Relaxed crystal structures

SnSeS (R3m), relaxed in HSE06+D3:
{"group": "R3m", "cell": {"a": 3.704, "c": 17.886}, "sites": [["Sn", "3a", 0, 0, 0], ["S", "3a", 0, 0, 0.2533], ["Se", "3a", 0, 0, 0.7548]]}

MgSeS (R3m), relaxed in HSE06+D3:
{"group": "R3m", "cell": {"a": 3.985, "c": 14.082}, "sites": [["Mg", "3a", 0, 0, 0], ["S", "3a", 0, 0, 0.4149], ["Se", "3a", 0, 0, 0.5715]]}

NaCuS (R3m), relaxed in HSE06+D3:
{"group": "R3m", "cell": {"a": 3.869, "c": 12.774}, "sites": [["Na", "3a", 0, 0, 0.5256], ["Cu", "3a", 0, 0, 0.3249], ["S", "3a", 0, 0, 0.0037]]}

WS2 (R3m), relaxed in HSE06+D3:
{"group": "R3m", "cell": {"a": 3.124, "c": 17.815}, "sites": [["W", "3a", 0, 0, 0], ["S", "3a", 0, 0, 0.2459], ["S", "3a", 0, 0, 0.4209]]}

WS2 (R3m), relaxed in rev-vdW-DF2:
{"group": "R3m", "cell": {"a": 3.173, "c": 18.587}, "sites": [["W", "3a", 0, 0, 0], ["S", "3a", 0, 0, 0.2486], ["S", "3a", 0, 0, 0.4181]]}

HfSeS (R3m), relaxed in HSE06+D3:
{"group": "R3m", "cell": {"a": 3.661, "c": 17.883}, "sites": [["Hf", "3a", 0, 0, 0], ["S", "3a", 0, 0, 0.2557], ["Se", "3a", 0, 0, 0.7566]]}

ThSeS (F-43m), relaxed in HSE06+D3:
{"group": "F-43m", "cell": {"a": 6.73}, "sites": [["Th", "4a", 0, 0, 0], ["Se", "4c", 0.25, 0.25, 0.25], ["S", "4d", 0.75, 0.75, 0.75]]}

ThTe2 (R-3m), relaxed in HSE06+D3:
{"group": "R-3m", "cell": {"a": 4.423, "c": 19.865}, "sites": [["Th", "3a", 0, 0, 0], ["Te", "6c", 0, 0, 0.2442]]}

ThTeS (R3m), relaxed in HSE06+D3:
{"group": "R3m", "cell": {"a": 4.466, "c": 15.682}, "sites": [["Th", "3a", 0, 0, 0], ["S", "3a", 0, 0, 0.2772], ["Te", "3a", 0, 0, 0.7859]]}
